Relaxed surfaces of NbIn5Cu4 (P4/mmm)

Miller indices refer to the conventional cell with roughly a = 4.4 Å, c = 9.3 Å. A slab's termination, or an adsorbate's site, needn't be the most stable one. Unless it was free, the lattice is the bulk crystal's, which may come from another functional.

A (001) slab (4 Cu, 5 In and 1 Nb atoms), relaxed in r2SCAN:
10
Lattice="4.3522 0 0 0 4.3522 0 0 0 21.5829" pbc="T T F"
In 2.176 2.176 7.221
In 0 0 7.464
Cu 2.176 0 9.158
Cu 0 2.176 9.158
Nb 0 0 10.791
In 2.176 2.176 10.791
Cu 2.176 0 12.425
Cu 0 2.176 12.425
In 0 0 14.118
In 2.176 2.176 14.362

A (001) slab with H added as an adsorbate (8 Cu, 1 H, 10 In and 2 Nb atoms), relaxed in r2SCAN with the first 12 atoms held:
21
Lattice="4.3522 4.3522 0 -4.3522 4.3522 0 0 0 21.5829" pbc="T T F"
In -2.176 2.176 5.971
In 2.176 2.176 5.971
In 0 0 6.214
In 0 4.352 6.214
Cu 0 2.176 7.908
Cu -2.176 4.352 7.908
Cu 2.176 4.352 7.908
Cu 0 6.528 7.908
Nb 0 0 9.541
In -2.176 2.176 9.541
In 2.176 2.176 9.541
Nb 0 4.352 9.541
Cu 0 2.321 11.203
Cu -2.031 4.352 11.203
Cu 2.031 4.352 11.203
Cu 0 6.383 11.203
In 0 0 12.615
In -2.176 2.176 12.98
In 2.176 2.176 12.98
In 0 4.352 13.223
H 0 0 14.351

A (001) slab (8 Cu, 10 In and 2 Nb atoms), relaxed in r2SCAN with the first 12 atoms held:
20
Lattice="4.3522 4.3522 0 -4.3522 4.3522 0 0 0 21.5829" pbc="T T F"
In -2.176 2.176 5.971
In 2.176 2.176 5.971
In 0 0 6.214
In 0 4.352 6.214
Cu 0 2.176 7.908
Cu -2.176 4.352 7.908
Cu 2.176 4.352 7.908
Cu 0 6.528 7.908
Nb 0 0 9.541
In -2.176 2.176 9.541
In 2.176 2.176 9.541
Nb 0 4.352 9.541
Cu 0 2.201 11.175
Cu -2.151 4.352 11.175
Cu 2.151 4.352 11.175
Cu 0 6.503 11.175
In 0 0 12.843
In 0 4.352 12.945
In -2.176 2.176 13.118
In 2.176 2.176 13.118
